Relaxed structures from a DFT study of Zn on La's site in La2O3 (P-3m1)

They can include metastable forms and reference structures, such as a clean host or a free molecule. Learned potentials proposed many of the starting structures, and made any amorphous part.

A periodic cell (La47O72Zn, net moment 1 μB), relaxed in HSE06:
120
Lattice="0 13.6321 0 11.8057 -6.816 0 0 -6.816 -12.254" pbc="T T T"
O 0.038 0.026 -12.252
O 3.898 0.025 -12.252
O 7.91 -6.846 -12.224
O 9.819 -3.437 -12.234
O 1.967 -3.284 -12.188
O 7.832 -0.03 -12.224
O 5.923 3.379 -12.234
O 4.23 -6.935 -12.127
O 11.512 -0.119 -12.127
La 11.758 -11.43 -10.767
La 9.858 -7.967 -10.765
La 3.984 -4.614 -10.767
La 5.884 -1.151 -10.765
La 1.968 5.71 -10.794
La 5.923 -7.959 -10.736
La 7.897 -4.583 -10.737
La 11.779 -4.507 -10.741
La 9.819 -1.143 -10.736
La 1.968 -1.012 -10.724
La 7.845 2.233 -10.737
La 3.963 2.309 -10.741
O 7.926 -9.144 -10.101
O 1.968 -5.659 -10.149
O 9.867 -5.694 -10.082
O 0.052 -2.297 -10.144
O 3.885 -2.297 -10.143
O 7.816 -2.328 -10.1
O 5.875 1.122 -10.082
O 1.968 1.207 -10.083
O 0.018 4.538 -10.066
O 3.918 4.538 -10.066
O 5.942 -5.671 -10.038
O 9.799 1.145 -10.038
O 9.843 -7.98 -8.354
O 5.899 -1.164 -8.353
O 1.968 5.738 -8.357
O 11.793 -11.379 -8.325
O 5.929 -7.957 -8.263
O 3.949 -4.563 -8.325
O 7.895 -4.564 -8.275
O 1.968 -1.073 -8.312
O 9.813 -1.141 -8.263
O 0.007 2.28 -8.265
O 3.93 2.281 -8.265
O 7.847 2.252 -8.275
La 0.004 -2.276 -7.686
La 3.933 -2.276 -7.686
La 7.852 -2.299 -7.663
La 7.89 4.517 -7.663
La 0.027 4.579 -7.662
La 3.91 4.579 -7.662
La 1.968 7.976 -7.673
La 5.913 -5.677 -7.637
La 9.861 -5.721 -7.644
La 5.881 1.095 -7.644
La 9.829 1.139 -7.637
La 1.968 1.17 -7.621
O 11.705 -6.885 -6.198
O 1.968 -3.376 -6.174
O 4.037 -0.069 -6.198
O 1.968 3.572 -6.187
O 7.925 -6.829 -6.085
O 5.883 -3.391 -6.134
O 9.842 -3.421 -6.071
O 7.817 -0.013 -6.085
O 5.9 3.395 -6.071
O 9.859 3.426 -6.134
O 0.02 6.821 -6.117
O 3.916 6.821 -6.117
La 11.783 -4.5 -4.669
La 1.968 -1.143 -4.683
La 3.959 2.316 -4.669
La 9.844 -7.954 -4.626
La 7.91 -4.552 -4.592
La 3.948 -4.526 -4.598
La 5.897 -1.138 -4.625
La 9.818 -1.132 -4.622
La 7.832 2.264 -4.592
La 11.794 2.29 -4.598
La 1.968 5.707 -4.625
La 5.924 5.683 -4.621
O 1.968 1.159 -4.367
O 9.829 1.146 -3.96
O 1.968 7.983 -3.951
O 5.913 7.962 -3.96
O 9.901 -5.66 -3.93
O 3.893 -2.251 -3.948
O 7.875 -2.285 -3.948
O 11.788 -2.272 -3.95
O 5.841 1.157 -3.93
O 3.953 4.544 -3.949
O 7.867 4.531 -3.948
O 0.043 11.382 -3.948
Zn 1.968 1.149 -2.261
O 7.91 -4.562 -2.155
O 5.912 -1.145 -2.198
O 9.843 -1.137 -2.172
O 1.968 -0.844 -2.185
O 0.261 2.194 -2.155
O 3.674 2.194 -2.154
O 7.831 2.254 -2.155
O 11.799 2.315 -2.163
O 1.968 5.684 -2.176
O 5.899 5.679 -2.172
O 9.829 5.671 -2.198
O 3.943 9.131 -2.163
La 11.794 -2.285 -1.564
La 3.948 4.531 -1.563
La 9.951 -5.69 -1.517
La 7.864 -2.278 -1.525
La 3.894 -2.172 -1.528
La 5.79 1.127 -1.517
La 9.828 1.158 -1.523
La 7.878 4.538 -1.525
La 1.968 7.978 -1.532
La 5.914 7.974 -1.523
La 0.043 11.46 -1.528
O 9.95 -3.467 -0.075
O 5.792 3.349 -0.075
O 1.968 10.369 -0.075

A periodic cell (La47O72Zn, charge -1), relaxed in HSE06:
120
Lattice="0 13.6321 0 11.8057 -6.816 0 0 -6.816 -12.254" pbc="T T T"
O 9.978 -10.156 -12.188
O 5.763 -3.34 -12.188
O 1.968 3.244 -12.166
La 5.893 -7.963 -10.742
La 9.95 -7.937 -10.733
La 0.079 -4.479 -10.723
La 3.857 -4.479 -10.723
La 7.857 -4.538 -10.731
La 5.791 -1.121 -10.733
La 9.848 -1.146 -10.742
La 0.037 2.166 -10.724
La 3.898 2.166 -10.724
La 7.885 2.278 -10.731
La 1.968 5.648 -10.725
O 7.905 -9.069 -10.11
O 5.871 -5.668 -10.103
O 7.837 -2.253 -10.11
O 9.87 1.148 -10.103
O -0.001 4.494 -10.086
O 3.937 4.494 -10.086
O 1.968 -5.728 -10.024
O 9.811 -5.671 -10.049
O 0.239 -2.149 -10.044
O 3.696 -2.149 -10.044
Zn 1.968 -1.149 -9.975
O 1.968 0.847 -10.038
O 5.93 1.145 -10.049
O 5.9 -7.957 -8.312
O 9.874 -7.971 -8.315
O 0.006 -4.523 -8.291
O 3.93 -4.523 -8.291
O 7.849 -4.53 -8.314
O 5.868 -1.155 -8.315
O 9.841 -1.141 -8.312
O 0.03 2.24 -8.295
O 3.905 2.24 -8.295
O 7.892 2.286 -8.314
O 1.968 5.637 -8.295
O 1.968 -1.156 -7.846
La 5.898 -5.68 -7.66
La 7.855 -2.261 -7.668
La 11.802 -2.298 -7.656
La 9.844 1.136 -7.66
La 3.939 4.518 -7.656
La 7.886 4.555 -7.668
La 11.77 -9.114 -7.573
La 9.824 -5.682 -7.629
La 3.971 -2.298 -7.573
La 1.968 1.15 -7.565
La 5.917 1.134 -7.629
La 1.968 7.918 -7.617
O 7.892 -6.814 -6.178
O 5.918 -3.398 -6.163
O 7.849 0.003 -6.178
O 9.824 3.418 -6.163
O 11.664 -6.758 -6.065
O 9.841 -3.421 -6.135
O 4.078 0.058 -6.065
O 1.968 3.39 -6.127
O 5.901 3.395 -6.135
O 0.015 6.802 -6.135
O 3.921 6.802 -6.135
O 1.968 -3.578 -6.021
La 9.839 -7.927 -4.616
La 3.899 -4.579 -4.587
La 11.784 -4.567 -4.593
La 7.864 -4.522 -4.596
La 1.968 -1.175 -4.61
La 5.903 -1.111 -4.616
La 9.851 -1.146 -4.603
La 3.957 2.249 -4.593
La 7.877 2.294 -4.596
La 1.968 5.638 -4.58
La 5.891 5.67 -4.603
La 0.037 9.053 -4.587
O 3.942 -2.279 -3.994
O 7.87 -2.257 -3.967
O 1.968 1.091 -4.001
O 9.825 1.13 -3.977
O 11.799 4.537 -3.994
O 7.871 4.559 -3.967
O 5.916 7.946 -3.977
O 9.8 -5.674 -3.928
O 5.942 1.142 -3.928
O 0.004 4.537 -3.938
O 3.932 4.537 -3.938
O 1.968 7.875 -3.893
O 11.786 -4.558 -2.193
O 1.968 -1.227 -2.185
O 9.839 -1.165 -2.196
O 5.894 -1.135 -2.179
O 3.955 2.258 -2.193
O 5.902 5.651 -2.196
O 9.847 5.681 -2.179
O 0.029 9.094 -2.191
O 3.906 9.094 -2.191
O 7.913 -4.495 -2.149
O 7.829 2.321 -2.149
O 1.968 5.638 -2.092
La 9.84 -5.687 -1.503
La 3.956 -2.294 -1.518
La 11.804 -2.29 -1.471
La 7.867 -2.24 -1.512
La 1.968 1.104 -1.514
La 5.901 1.129 -1.503
La 9.837 1.134 -1.51
La 3.938 4.526 -1.471
La 11.786 4.522 -1.518
La 7.874 4.576 -1.512
La 5.904 7.95 -1.51
La 1.968 7.909 -1.448
O 11.528 0.158 -0.091
O 1.968 3.035 -0.073
O 4.214 6.974 -0.091
O 5.919 -3.389 -0.016
O 3.913 -0.064 -0.011
O 7.842 0.024 -0.037
O 9.822 3.428 -0.016
O 7.899 6.84 -0.037
O 0.023 13.568 -0.011

A periodic cell (La47O72Zn, charge -3), relaxed in HSE06:
120
Lattice="0 13.6321 0 11.8057 -6.816 0 0 -6.816 -12.254" pbc="T T T"
O 1.968 3.361 -12.234
Zn 1.969 -1.199 -11.152
La 5.89 -7.965 -10.748
La 9.922 -7.919 -10.713
La 0.075 -4.53 -10.702
La 3.86 -4.531 -10.702
La 7.839 -4.524 -10.725
La 5.82 -1.102 -10.713
La 9.851 -1.149 -10.748
La 0.008 2.196 -10.703
La 3.928 2.197 -10.703
La 7.902 2.292 -10.725
La 1.968 5.624 -10.718
O 7.896 -9.061 -10.104
O 5.877 -5.685 -10.092
O 11.791 -2.307 -10.061
O 7.846 -2.245 -10.104
O 9.864 1.131 -10.092
O 3.95 4.51 -10.061
O 11.746 -9.145 -9.971
O 1.968 -5.774 -9.975
O 9.771 -5.647 -10.013
O 3.995 -2.329 -9.972
O 1.968 1.209 -9.962
O 5.971 1.169 -10.013
O 5.903 -7.956 -8.304
O 9.834 -7.923 -8.274
O 7.813 -4.508 -8.304
O 5.907 -1.107 -8.274
O 9.838 -1.14 -8.304
O 7.928 2.308 -8.304
O 1.968 5.594 -8.264
O 0.02 -4.585 -8.237
O 3.916 -4.585 -8.237
O 11.773 -4.559 -8.241
O 3.969 2.257 -8.241
La 11.757 -9.123 -7.644
La 5.897 -5.687 -7.639
La 9.79 -5.663 -7.603
La 3.984 -2.307 -7.644
La 7.856 -2.253 -7.648
La 11.79 -2.297 -7.634
La 9.844 1.129 -7.639
La 1.968 1.166 -7.641
La 5.952 1.153 -7.603
La 3.952 4.519 -7.634
La 7.886 4.563 -7.648
La 1.968 7.882 -7.586
O 1.968 -1.159 -7.399
O 7.848 -6.791 -6.159
O 5.923 -3.384 -6.165
O 7.894 0.025 -6.159
O 9.819 3.432 -6.165
O 9.789 -3.392 -6.121
O 11.804 -0.058 -6.111
O 1.968 3.369 -6.122
O 5.953 3.425 -6.121
O 3.937 6.759 -6.111
O 11.543 -6.69 -6.007
O 1.968 -3.717 -5.967
O 4.198 0.126 -6.007
La 1.968 -1.179 -4.733
La 9.853 -7.912 -4.617
La 3.876 -4.583 -4.592
La 11.782 -4.591 -4.61
La 7.849 -4.504 -4.594
La 5.888 -1.096 -4.617
La 9.853 -1.142 -4.595
La 3.959 2.225 -4.61
La 7.892 2.312 -4.594
La 1.968 5.61 -4.584
La 5.888 5.674 -4.595
La 0.06 9.049 -4.592
O 3.927 -2.281 -4.024
O 7.869 -2.24 -3.955
O 1.968 1.069 -4.04
O 9.835 1.137 -3.979
O 7.872 4.576 -3.955
O 5.907 7.953 -3.978
O 0.008 11.351 -4.024
O 9.774 -5.652 -3.908
O 11.792 -2.302 -3.945
O 5.967 1.164 -3.908
O 3.95 4.514 -3.945
O 1.968 7.848 -3.874
O 11.801 -4.563 -2.195
O 7.894 -4.481 -2.168
O 1.968 -1.226 -2.216
O 9.861 -1.16 -2.179
O 5.879 -1.13 -2.188
O 3.94 2.253 -2.195
O 7.847 2.335 -2.168
O 1.968 5.607 -2.206
O 5.881 5.657 -2.179
O 9.862 5.687 -2.188
O 0.05 9.085 -2.185
O 3.886 9.084 -2.185
La 9.825 -5.667 -1.504
La 3.923 -2.288 -1.533
La 7.865 -2.235 -1.51
La 1.968 1.066 -1.536
La 5.916 1.15 -1.504
La 9.831 1.153 -1.514
La 0.003 4.506 -1.471
La 3.933 4.506 -1.472
La 7.876 4.581 -1.51
La 5.91 7.97 -1.514
La 0.012 11.344 -1.533
La 1.968 7.88 -1.436
O 7.808 0.041 -0.054
O 7.933 6.857 -0.054
O 5.951 -3.358 -0.015
O 9.903 -3.396 -0.022
O 3.908 -0.108 -0.006
O 11.407 0.257 -0.024
O 1.967 2.865 -0.012
O 5.839 3.42 -0.023
O 9.79 3.458 -0.015
O 4.334 7.074 -0.023
O 0.027 13.524 -0.006
